Relaxed structures from a DFT study of interstitial H near the interface of Al2SiO5 on GaN(0001)

They can include metastable forms and reference structures, such as a clean host or a free molecule. Learned potentials proposed many of the starting structures, and made any amorphous part.

A periodic cell (Al30Ga75H5N75O76Si15, charge -1), relaxed in r2SCAN:
276
Lattice="11.4785 0 0 -0.4415 11.47 0 0.5053 -0.5656 23.5528" pbc="T T T"
N 0.47 1.665 0.036
N 7.236 8.599 0.041
N 0.993 10.142 0.012
N 9.353 10.866 0.042
N 2.703 3.99 0.059
N 8.081 5.548 0.085
N 10.288 7.849 0.068
Ga 8.447 0.719 0.513
Ga 5.367 1.492 0.521
Ga 3.64 7.534 0.544
Ga 7.572 3.729 0.57
Ga 4.51 4.518 0.583
Ga 1.419 5.304 0.637
Ga 9.883 6.005 0.626
Ga 6.699 6.822 0.632
Ga 5.846 9.826 0.566
Ga 2.829 10.551 0.556
Ga 2.248 2.211 0.66
Ga 10.702 2.99 0.681
Ga 0.591 8.354 0.68
Ga 8.935 9.08 0.726
Ga -0.356 11.375 0.679
N 8.436 0.688 2.487
N 5.352 1.437 2.494
N 7.597 3.732 2.53
N 3.623 7.544 2.535
N 5.861 9.87 2.529
N 2.818 10.563 2.476
N 2.304 2.278 2.551
N 10.714 2.953 2.619
N 4.524 4.504 2.551
N 1.423 5.322 2.585
N 9.835 6.037 2.581
N 6.726 6.802 2.587
N 0.572 8.382 2.609
N 8.937 9.081 2.64
N 11.034 11.357 2.562
Ga 6.678 0.192 3.171
Ga 3.518 0.889 3.23
Ga 8.926 2.458 3.179
Ga 5.82 3.207 3.167
Ga 2.753 4.023 3.182
Ga 11.15 4.747 3.22
Ga 8.052 5.52 3.187
Ga 4.951 6.282 3.177
Ga 1.874 7.093 3.236
Ga 10.295 7.828 3.235
Ga 7.158 8.584 3.211
Ga 4.09 9.327 3.161
Ga 9.316 10.889 3.212
Ga 0.61 1.612 3.28
Ga 1.028 10.248 3.272
H 1.873 0.397 3.883
N 6.726 0.178 5.141
N 8.915 2.463 5.143
N 5.836 3.233 5.132
N 8.045 5.523 5.149
N 4.945 6.287 5.14
N 4.067 9.35 5.14
N 3.676 0.939 5.216
N 2.742 3.981 5.153
N 11.139 4.762 5.172
N 1.869 7.049 5.189
N 10.261 7.82 5.188
N 7.154 8.591 5.168
N 9.366 10.886 5.171
N 0.508 1.716 5.251
N 0.972 10.064 5.252
Ga 11.582 -0.097 5.835
Ga 8.488 0.684 5.793
Ga 5.413 1.458 5.797
Ga 2.309 2.193 5.813
Ga 10.673 2.985 5.802
Ga 7.594 3.736 5.767
Ga 4.505 4.503 5.771
Ga 1.433 5.26 5.795
Ga 9.814 6.035 5.78
Ga 6.706 6.797 5.77
Ga 3.639 7.569 5.794
Ga 8.927 9.099 5.796
Ga 5.822 9.867 5.786
Ga 2.743 10.621 5.822
Ga 0.548 8.312 5.851
N 7.597 3.733 7.73
N 4.499 4.508 7.732
N 9.827 6.037 7.732
N 6.701 6.794 7.727
N 3.642 7.56 7.749
N 5.823 9.866 7.75
N 11.562 -0.102 7.816
N 8.497 0.683 7.753
N 5.392 1.463 7.754
N 2.303 2.2 7.798
N 10.686 2.982 7.763
N 1.434 5.268 7.753
N 0.562 8.339 7.814
N 8.928 9.091 7.759
N 2.747 10.609 7.802
Ga 8.049 5.532 8.313
Ga 6.719 0.192 8.352
Ga 3.642 0.918 8.41
Ga 0.517 1.694 8.394
Ga 8.929 2.471 8.381
Ga 5.82 3.249 8.369
Ga 2.75 3.998 8.395
Ga 11.149 4.76 8.366
Ga 4.94 6.278 8.4
Ga 1.89 7.048 8.4
Ga 10.267 7.82 8.378
Ga 7.151 8.578 8.362
Ga 4.067 9.324 8.43
Ga 9.347 10.863 8.433
Ga 0.988 10.129 8.474
N 8.07 5.547 10.245
N 6.71 0.222 10.28
N 8.941 2.487 10.348
N 5.81 3.265 10.32
N 11.165 4.755 10.324
N 1.898 7.048 10.339
N 10.301 7.811 10.322
N 7.139 8.566 10.307
N 3.635 0.91 10.391
N 0.497 1.688 10.37
N 2.739 4.001 10.371
N 4.935 6.256 10.366
N 4.068 9.294 10.389
N 9.303 10.851 10.422
N 0.976 10.165 10.505
Ga 5.399 1.463 10.938
Ga 2.284 2.199 10.887
Ga 7.593 3.793 10.857
Ga 9.826 6.038 10.863
Ga 6.713 6.777 10.893
Ga 5.841 9.88 10.901
Ga 8.435 0.71 10.973
Ga 10.694 3.002 10.98
Ga 4.496 4.505 11.048
Ga 1.432 5.295 10.968
Ga 0.581 8.317 10.952
Ga 8.901 9.013 11.02
Ga 11.483 -0.069 11.056
Ga 3.64 7.521 11.123
Ga 2.813 10.587 11.12
H 8.988 8.641 12.5
O 6.008 10.338 12.614
O 7.564 3.837 12.707
O 9.788 5.678 12.714
O 6.834 6.415 12.685
O 8.34 1.09 12.845
O 5.447 1.817 12.802
O 2.228 2.096 12.754
O 0.962 8.171 12.77
O 11.08 0.375 12.917
O 11.092 3.158 12.895
O 4.157 4.166 12.923
O 1.187 5.452 12.874
O 3.572 7.08 12.907
O 3.306 10.428 12.89
Al 7.101 2.267 13.411
Al 0.611 1.78 13.518
Al 11.138 4.834 13.491
Al 8.183 5.435 13.509
Al 3.86 2.244 13.607
Al 2.147 6.666 13.795
Al 9.499 0.194 13.899
O 8.134 10.103 14.022
Si 6.446 10.084 14.104
Si 0.548 8.823 14.192
Al 6.346 7.05 14.291
O 1.326 10.213 14.44
Si 2.869 10.796 14.381
Si 4.272 4.77 14.454
O 10.489 8.892 14.477
O 3.456 0.895 14.646
O 8.123 7.044 14.627
O 5.939 8.657 14.643
O 8.735 4.486 14.888
O 5.556 5.604 14.855
Al 8.83 8.642 14.855
O 7.091 2.411 15.081
O 4.079 3.256 15.142
O 2.946 5.521 15.108
O 1.151 7.546 15.096
O 6.464 -0.272 15.162
O 0.784 1.727 15.192
O 11.187 5.248 15.268
O 9.72 0.762 15.482
O 3.545 10.277 15.846
Si 9.754 4.758 16.032
Al 0.092 6.753 16.445
O 8.629 9.254 16.424
Al 1.049 0.816 16.572
Si 6.654 2.443 16.577
Al 5.606 -0.363 16.655
O 5.285 1.528 16.839
Al 3.605 2.411 16.755
O 10.104 3.362 16.837
O 0.751 10.571 16.872
Al 9.479 1.393 17.024
O 1.778 3.516 16.958
Al 2.783 5.057 16.974
O 9.692 6.112 16.963
O 6.596 3.898 17.219
O 2.674 0.978 17.302
O 1.46 6.186 17.427
O 11.148 8.148 17.41
Al 2.648 10.639 17.395
O 7.75 1.598 17.516
Al 0.237 3.242 17.688
O 3.886 6.612 17.691
O 6.71 6.786 17.729
O 4.001 3.89 17.759
Si 8.142 9.712 17.839
O 6.527 10.138 17.761
O 11.31 1.393 17.88
Si 0.379 9.425 17.977
O 9.352 -0.267 18.246
Al 8.428 6.735 18.239
O 2.016 9.06 18.198
O 4.203 10.813 18.216
Si 5.32 6.899 18.521
Al 2.41 7.33 18.458
Al 5.559 4.08 18.602
O 8.44 8.449 18.821
O 11.31 4.115 19.13
Al 5.436 10.068 19.22
O 11.224 10.202 19.204
Al 10.74 0.163 19.258
O 8.821 5.303 19.274
O 4.958 8.308 19.262
Al 7.547 1.728 19.387
O 9.172 2.538 19.377
O 5.381 5.586 19.545
O 6.206 2.815 19.633
Si 9.76 4.075 19.645
O 7.082 0.087 19.974
O 2.056 6.96 20.056
O 10.678 0.907 20.907
O 5.344 10.018 21.074
O 1.737 -0.378 21.267
O 7.691 1.995 21.329
O 1.424 2.568 21.286
O 10.126 3.788 21.27
O 2.319 4.731 21.297
O 9.386 7.303 21.299
O 6.358 7.489 21.325
O 2.928 9.042 21.339
O 8.029 9.848 21.331
O 4.617 2.62 21.402
O 0.232 8.636 21.432
Si 6.25 2.935 21.521
O 6.704 4.479 21.494
Al 5.673 5.872 21.517
O 0.261 6.011 21.468
Si 2.422 6.356 21.501
O 4.054 6.672 21.489
Al 4.607 8.43 21.525
Si 6.746 10.797 21.484
Al 9.448 2.132 21.584
Al 0.461 4.228 21.587
Al 0.841 0.991 21.745
Al 7.927 8.133 21.7
Al 3.056 3.216 21.778
Si 1.517 9.587 21.799
Si 10.872 7.312 21.864
H 4.059 0.377 22.528
H 8.546 4.993 22.618
H 9.82 10.218 22.577
N 7.169 -0.341 23.251
N 6.319 2.686 23.416
N 2.312 6.532 23.367
N 4.09 0.364 23.548
N 9.47 1.929 23.458
N 11.693 4.161 23.52
N 5.48 5.718 23.525
N 4.641 8.724 23.465

A periodic cell (Al30Ga75H5N75O76Si15, charge -1), relaxed in r2SCAN:
276
Lattice="11.4785 0 0 -0.4415 11.47 0 0.5053 -0.5656 23.5528" pbc="T T T"
N 3.598 0.914 0.027
N 0.494 1.647 0.028
N 8.084 5.551 0.041
N 10.295 7.87 0.033
N 1.006 10.134 0.026
N 2.695 3.96 0.083
N 7.25 8.596 0.054
N 9.386 10.88 0.085
Ga 8.473 0.741 0.536
Ga 5.393 1.487 0.498
Ga 7.562 3.732 0.517
Ga 10.71 2.99 0.624
Ga 4.51 4.509 0.584
Ga 9.885 6.021 0.58
Ga 3.651 7.522 0.557
Ga 5.864 9.826 0.581
Ga 2.827 10.548 0.597
Ga 2.255 2.185 0.69
Ga 1.407 5.283 0.655
Ga 6.721 6.808 0.658
Ga 0.595 8.329 0.653
Ga 8.949 9.086 0.73
Ga -0.32 11.377 0.716
N 7.521 3.716 2.437
N 8.489 0.729 2.507
N 5.399 1.425 2.476
N 10.763 2.919 2.531
N 9.856 6.124 2.497
N 3.629 7.547 2.546
N 5.865 9.874 2.542
N 2.319 2.179 2.614
N 4.492 4.495 2.553
N 1.393 5.279 2.6
N 6.762 6.777 2.607
N 0.588 8.337 2.585
N 8.955 9.123 2.645
N 2.772 10.607 2.558
N -0.327 11.36 2.634
Ga 5.819 3.219 3.145
Ga 6.744 0.194 3.173
Ga 3.66 0.913 3.197
Ga 0.554 1.682 3.24
Ga 8.946 2.595 3.21
Ga 2.731 3.999 3.197
Ga 11.032 4.736 3.243
Ga 8.143 5.437 3.22
Ga 4.976 6.275 3.178
Ga 1.883 7.038 3.233
Ga 10.29 7.838 3.217
Ga 7.176 8.569 3.212
Ga 4.095 9.329 3.181
Ga 1.02 10.107 3.239
Ga 9.353 10.925 3.228
H 9.344 4.256 3.852
N 6.723 0.176 5.141
N 5.848 3.229 5.119
N 4.945 6.292 5.143
N 4.078 9.348 5.149
N 3.641 0.927 5.162
N 0.547 1.691 5.197
N 8.922 2.414 5.194
N 2.759 3.984 5.162
N 11.189 4.766 5.213
N 8.016 5.563 5.212
N 1.878 7.064 5.185
N 10.277 7.821 5.176
N 7.16 8.601 5.17
N 0.997 10.117 5.192
N 9.376 10.878 5.181
Ga 11.58 -0.092 5.83
Ga 8.487 0.664 5.813
Ga 5.405 1.457 5.776
Ga 2.318 2.207 5.809
Ga 10.688 2.979 5.789
Ga 7.619 3.74 5.769
Ga 4.527 4.505 5.768
Ga 1.456 5.272 5.809
Ga 9.82 6.024 5.781
Ga 6.697 6.816 5.792
Ga 3.646 7.566 5.796
Ga 0.56 8.335 5.826
Ga 8.935 9.088 5.794
Ga 5.834 9.868 5.79
Ga 2.764 10.616 5.821
N 5.388 1.461 7.732
N 7.606 3.73 7.737
N 4.512 4.51 7.731
N 9.839 6.038 7.737
N 3.648 7.564 7.75
N 11.573 -0.1 7.805
N 8.501 0.671 7.771
N 2.312 2.201 7.788
N 10.706 2.972 7.753
N 1.453 5.276 7.765
N 6.698 6.807 7.75
N 0.574 8.355 7.789
N 8.936 9.088 7.759
N 5.829 9.869 7.753
N 2.754 10.613 7.793
Ga 8.053 5.537 8.306
Ga 6.718 0.193 8.352
Ga 3.647 0.92 8.41
Ga 0.529 1.693 8.397
Ga 8.942 2.467 8.371
Ga 5.83 3.247 8.363
Ga 2.764 4.001 8.396
Ga 11.162 4.757 8.356
Ga 4.944 6.281 8.408
Ga 1.897 7.058 8.398
Ga 10.28 7.82 8.37
Ga 7.159 8.584 8.372
Ga 4.076 9.325 8.43
Ga 9.356 10.858 8.436
Ga 0.996 10.134 8.474
N 8.077 5.549 10.242
N 6.713 0.226 10.28
N 8.954 2.488 10.342
N 5.817 3.263 10.316
N 11.175 4.753 10.318
N 1.904 7.055 10.337
N 10.314 7.813 10.314
N 7.149 8.572 10.318
N 3.642 0.912 10.387
N 0.508 1.688 10.369
N 2.749 4.001 10.371
N 4.939 6.258 10.372
N 4.075 9.297 10.388
N 9.314 10.85 10.424
N 0.985 10.167 10.5
Ga 7.604 3.793 10.848
Ga 5.406 1.466 10.94
Ga 2.292 2.202 10.889
Ga 9.836 6.037 10.853
Ga 6.72 6.778 10.891
Ga 5.848 9.884 10.905
Ga 8.443 0.713 10.965
Ga 10.703 3.004 10.976
Ga 4.506 4.505 11.05
Ga 1.44 5.298 10.96
Ga 0.588 8.32 10.953
Ga 8.915 9.012 11.022
Ga 11.492 -0.068 11.056
Ga 3.646 7.524 11.124
Ga 2.821 10.589 11.12
H 9.015 8.627 12.499
O 5.998 10.351 12.618
O 7.572 3.836 12.7
O 9.797 5.678 12.706
O 6.839 6.412 12.684
O 8.346 1.092 12.838
O 5.453 1.82 12.803
O 2.237 2.094 12.755
O 0.969 8.178 12.769
O 11.089 0.375 12.914
O 11.103 3.159 12.892
O 4.164 4.167 12.923
O 1.195 5.455 12.868
O 3.577 7.087 12.908
O 3.306 10.436 12.891
Al 7.109 2.269 13.408
Al 0.618 1.781 13.518
Al 11.147 4.836 13.486
Al 8.192 5.435 13.501
Al 3.868 2.245 13.609
Al 2.153 6.667 13.795
Al 9.504 0.193 13.889
O 8.138 10.102 14.006
Si 6.451 10.087 14.102
Si 0.555 8.827 14.193
Al 6.355 7.049 14.289
O 1.335 10.214 14.445
Si 2.876 10.799 14.384
Si 4.279 4.771 14.454
O 10.496 8.9 14.475
O 8.132 7.044 14.62
O 5.947 8.657 14.637
O 3.462 0.898 14.651
Al 8.836 8.644 14.843
O 8.742 4.487 14.881
O 5.561 5.606 14.856
O 7.096 2.414 15.079
O 4.086 3.258 15.142
O 2.951 5.522 15.106
O 1.154 7.546 15.094
O 6.476 -0.272 15.166
O 0.788 1.726 15.192
O 11.195 5.245 15.264
O 9.722 0.762 15.471
O 3.554 10.28 15.849
Si 9.761 4.757 16.025
Al 0.099 6.752 16.444
O 8.628 9.258 16.41
Al 1.06 0.814 16.57
Si 6.66 2.444 16.575
Al 5.616 -0.364 16.659
O 5.292 1.528 16.838
Al 3.613 2.411 16.755
O 10.107 3.36 16.833
O 0.764 10.57 16.873
Al 9.484 1.386 17.015
O 1.784 3.516 16.953
Al 2.789 5.057 16.971
O 9.702 6.112 16.956
O 6.602 3.898 17.22
O 2.683 0.979 17.305
O 1.467 6.186 17.427
O 11.155 8.149 17.407
Al 2.659 10.64 17.401
O 7.757 1.598 17.513
Al 0.242 3.239 17.678
O 3.895 6.616 17.686
O 6.717 6.785 17.719
O 4.006 3.893 17.757
Si 8.146 9.712 17.827
O 6.532 10.14 17.757
O 11.316 1.392 17.872
Si 0.389 9.423 17.976
O 9.361 -0.268 18.232
Al 8.434 6.735 18.23
O 2.025 9.058 18.202
O 4.213 10.813 18.223
Si 5.329 6.901 18.516
Al 2.422 7.329 18.459
Al 5.562 4.083 18.601
O 8.447 8.45 18.808
O 11.315 4.114 19.119
Al 10.747 0.16 19.247
Al 5.448 10.066 19.225
O 11.233 10.201 19.202
O 8.822 5.3 19.262
O 4.977 8.309 19.259
Al 7.546 1.72 19.382
O 9.176 2.532 19.384
O 5.388 5.591 19.543
O 6.198 2.801 19.623
Si 9.764 4.075 19.635
O 7.097 0.072 19.969
O 2.085 6.955 20.06
O 10.691 0.899 20.894
O 5.362 10.014 21.088
O 1.767 -0.379 21.265
O 7.684 1.986 21.316
O 1.42 2.564 21.283
O 10.131 3.792 21.257
O 2.332 4.724 21.303
O 9.396 7.313 21.274
O 6.366 7.493 21.346
O 8.051 9.846 21.341
O 4.599 2.61 21.386
O 0.27 6.019 21.448
O 0.255 8.647 21.418
O 2.949 9.039 21.358
Si 6.233 2.923 21.505
O 6.692 4.467 21.479
Al 5.683 5.872 21.525
Si 2.44 6.348 21.506
O 4.069 6.674 21.507
Si 6.768 10.793 21.488
Al 9.45 2.13 21.55
Al 0.465 4.233 21.569
Al 4.623 8.432 21.553
Al 0.853 0.98 21.736
Al 7.941 8.131 21.712
Al 3.047 3.201 21.792
Si 10.882 7.325 21.837
Si 1.537 9.59 21.804
H 4.051 0.348 22.559
H 8.537 5.014 22.576
H 9.884 10.245 22.619
N 7.193 -0.345 23.258
N 9.477 1.929 23.421
N 6.303 2.678 23.382
N 2.324 6.514 23.372
N 11.697 4.166 23.49
N 5.493 5.71 23.537
N 4.643 8.729 23.506

A periodic cell (Al30Ga75H5N75O76Si15, charge -1), relaxed in r2SCAN:
276
Lattice="11.4785 0 0 -0.4415 11.47 0 0.5053 -0.5656 23.5528" pbc="T T T"
N 3.595 0.928 0.044
N 10.294 7.839 0.038
N 7.236 8.617 0.018
N 0.985 10.141 0.037
N 9.38 10.88 0.042
N 0.47 1.661 0.073
N 2.702 3.964 0.098
N 8.074 5.571 0.082
Ga 8.465 0.752 0.461
Ga 5.399 1.491 0.527
Ga 3.639 7.539 0.546
Ga 5.833 9.835 0.539
Ga 7.578 3.75 0.556
Ga 4.518 4.523 0.596
Ga 1.424 5.299 0.643
Ga 9.878 6.011 0.62
Ga 2.809 10.559 0.601
Ga 2.247 2.19 0.708
Ga 10.691 3.008 0.657
Ga 6.702 6.854 0.653
Ga 0.587 8.333 0.657
Ga 8.946 9.081 0.692
Ga -0.354 11.377 0.745
N 8.484 0.782 2.391
N 5.425 1.429 2.502
N 7.596 3.776 2.52
N 3.615 7.554 2.536
N 5.771 9.87 2.464
N 2.294 2.187 2.629
N 10.706 2.989 2.599
N 4.521 4.504 2.563
N 1.436 5.294 2.591
N 9.839 6.025 2.574
N 6.734 6.861 2.604
N 0.582 8.328 2.589
N 9.011 9.041 2.575
N 2.732 10.624 2.56
N 11.084 11.367 2.659
Ga 6.806 0.117 3.2
Ga 3.666 0.922 3.201
Ga 8.913 2.492 3.155
Ga 5.843 3.217 3.167
Ga 2.76 3.995 3.2
Ga 11.152 4.764 3.223
Ga 8.042 5.56 3.186
Ga 4.968 6.305 3.177
Ga 1.893 7.061 3.239
Ga 10.295 7.804 3.22
Ga 7.187 8.711 3.234
Ga 4.061 9.343 3.164
Ga 0.975 10.126 3.241
Ga 0.518 1.68 3.256
Ga 9.222 10.867 3.26
H 7.608 10.431 3.858
N 8.925 2.46 5.127
N 5.831 3.246 5.134
N 4.946 6.295 5.141
N 4.082 9.358 5.141
N 6.684 0.227 5.198
N 3.625 0.941 5.167
N 0.545 1.704 5.207
N 2.746 3.996 5.163
N 11.147 4.763 5.172
N 8.053 5.523 5.151
N 1.874 7.067 5.188
N 10.274 7.833 5.179
N 7.156 8.563 5.211
N 1.003 10.124 5.196
N 9.42 10.905 5.239
Ga 8.484 0.679 5.796
Ga 5.376 1.479 5.8
Ga 2.31 2.217 5.812
Ga 10.684 2.976 5.785
Ga 7.602 3.734 5.762
Ga 4.512 4.521 5.772
Ga 1.435 5.277 5.798
Ga 9.819 6.044 5.777
Ga 6.71 6.791 5.782
Ga 3.651 7.579 5.795
Ga 0.558 8.348 5.828
Ga 8.928 9.112 5.8
Ga 5.845 9.88 5.79
Ga 2.768 10.623 5.818
Ga 11.6 -0.082 5.853
N 10.696 2.981 7.745
N 7.602 3.736 7.727
N 4.501 4.52 7.733
N 9.833 6.043 7.729
N 6.703 6.793 7.742
N 3.647 7.571 7.748
N 11.582 -0.089 7.828
N 8.499 0.693 7.76
N 5.371 1.478 7.756
N 2.304 2.212 7.792
N 1.437 5.281 7.752
N 0.571 8.363 7.79
N 8.936 9.095 7.767
N 5.827 9.874 7.758
N 2.752 10.621 7.794
Ga 6.714 0.206 8.342
Ga 8.054 5.535 8.313
Ga 3.636 0.929 8.419
Ga 0.524 1.705 8.403
Ga 8.935 2.477 8.376
Ga 5.821 3.26 8.368
Ga 2.754 4.01 8.394
Ga 11.152 4.764 8.358
Ga 4.943 6.287 8.406
Ga 1.893 7.064 8.392
Ga 10.277 7.829 8.37
Ga 7.156 8.583 8.36
Ga 4.074 9.334 8.43
Ga 9.354 10.872 8.425
Ga 0.998 10.141 8.482
N 8.075 5.553 10.245
N 6.709 0.234 10.274
N 8.947 2.496 10.344
N 5.813 3.274 10.32
N 11.168 4.759 10.317
N 1.899 7.059 10.332
N 10.31 7.817 10.313
N 7.144 8.573 10.309
N 3.634 0.919 10.397
N 0.502 1.699 10.374
N 2.742 4.01 10.369
N 4.936 6.266 10.369
N 4.07 9.303 10.388
N 9.309 10.86 10.418
N 0.982 10.172 10.507
Ga 5.402 1.472 10.938
Ga 2.286 2.211 10.893
Ga 7.597 3.799 10.855
Ga 9.832 6.045 10.857
Ga 6.717 6.785 10.89
Ga 5.846 9.89 10.895
Ga 8.438 0.718 10.962
Ga 10.696 3.011 10.982
Ga 4.5 4.515 11.049
Ga 1.434 5.305 10.96
Ga 0.584 8.324 10.953
Ga 8.909 9.021 11.012
Ga 11.486 -0.061 11.053
Ga 3.642 7.53 11.121
Ga 2.818 10.595 11.123
H 9.014 8.648 12.492
O 5.999 10.351 12.609
O 7.567 3.84 12.705
O 9.79 5.684 12.709
O 6.832 6.416 12.682
O 8.341 1.095 12.837
O 5.449 1.823 12.803
O 2.228 2.104 12.759
O 0.963 8.178 12.77
O 11.082 0.379 12.913
O 11.094 3.164 12.895
O 4.158 4.171 12.92
O 1.186 5.46 12.867
O 3.57 7.088 12.904
O 3.305 10.435 12.893
Al 7.105 2.271 13.411
Al 0.609 1.785 13.518
Al 11.14 4.841 13.488
Al 8.184 5.44 13.503
Al 3.863 2.249 13.607
Al 2.146 6.672 13.792
Al 9.498 0.192 13.886
O 8.129 10.103 14.01
Si 6.442 10.089 14.096
Si 0.547 8.83 14.192
Al 6.346 7.054 14.286
O 1.325 10.219 14.442
Si 2.868 10.803 14.382
Si 4.272 4.775 14.451
O 10.488 8.903 14.474
O 3.455 0.901 14.649
O 8.123 7.05 14.62
O 5.935 8.661 14.633
Al 8.829 8.647 14.847
O 8.731 4.493 14.883
O 5.554 5.61 14.853
O 7.1 2.412 15.082
O 4.082 3.262 15.139
O 2.943 5.524 15.101
O 1.146 7.55 15.094
O 6.464 -0.268 15.158
O 0.776 1.728 15.194
O 11.187 5.247 15.265
O 9.716 0.755 15.47
O 3.545 10.281 15.844
Si 9.752 4.759 16.025
Al 0.09 6.756 16.444
O 8.625 9.257 16.416
Al 1.05 0.815 16.571
Si 6.658 2.45 16.577
Al 5.606 -0.359 16.651
O 5.29 1.532 16.837
Al 3.606 2.413 16.751
O 10.095 3.36 16.829
O 1.777 3.517 16.945
O 0.752 10.571 16.873
Al 9.479 1.38 17.013
Al 2.781 5.058 16.967
O 9.694 6.116 16.954
O 6.593 3.904 17.218
O 2.674 0.981 17.3
O 1.461 6.189 17.421
O 11.147 8.15 17.413
Al 2.649 10.641 17.394
O 7.759 1.613 17.523
Al 11.712 3.242 17.667
O 3.889 6.612 17.674
O 6.709 6.792 17.717
O 3.997 3.892 17.755
Si 8.14 9.716 17.831
O 6.526 10.144 17.753
O 11.305 1.395 17.874
Si 0.382 9.425 17.979
O 9.358 -0.266 18.236
Al 8.426 6.742 18.225
O 2.019 9.061 18.196
O 4.203 10.819 18.212
Al 2.419 7.331 18.448
Si 5.319 6.903 18.51
Al 5.552 4.088 18.599
O 8.438 8.453 18.814
O 11.309 4.123 19.103
O 4.953 8.313 19.244
Al 5.434 10.069 19.212
O 11.232 10.205 19.208
Al 10.743 0.164 19.257
O 8.818 5.314 19.261
Al 7.533 1.739 19.389
O 9.165 2.552 19.418
O 5.379 5.595 19.539
O 6.186 2.819 19.631
Si 9.768 4.097 19.636
O 7.077 0.091 19.959
O 2.078 6.948 20.045
O 10.68 0.914 20.901
O 5.342 10.02 21.066
O 1.732 -0.369 21.294
O 7.672 1.995 21.327
O 1.415 2.566 21.318
O 10.141 3.824 21.26
O 2.337 4.718 21.312
O 9.393 7.301 21.278
O 6.352 7.5 21.322
O 2.915 9.049 21.339
O 8.031 9.853 21.307
O 4.61 2.598 21.421
O 0.292 6.019 21.45
O 0.234 8.643 21.433
Al 9.441 2.163 21.533
Si 6.238 2.933 21.529
O 6.685 4.479 21.494
Al 5.671 5.883 21.521
Si 2.421 6.348 21.497
O 4.052 6.68 21.497
Al 4.591 8.442 21.533
Si 6.747 10.801 21.467
Al 0.47 4.232 21.596
Al 7.931 8.138 21.68
Al 0.825 0.99 21.774
Al 3.054 3.197 21.808
Si 10.879 7.309 21.843
Si 1.512 9.595 21.816
H 4.06 0.371 22.577
H 8.537 5.028 22.615
H 9.913 10.235 22.577
N 7.176 -0.331 23.225
N 9.478 1.968 23.407
N 6.321 2.692 23.422
N 2.317 6.521 23.368
N 11.698 4.175 23.519
N 5.483 5.726 23.536
N 4.609 8.739 23.472
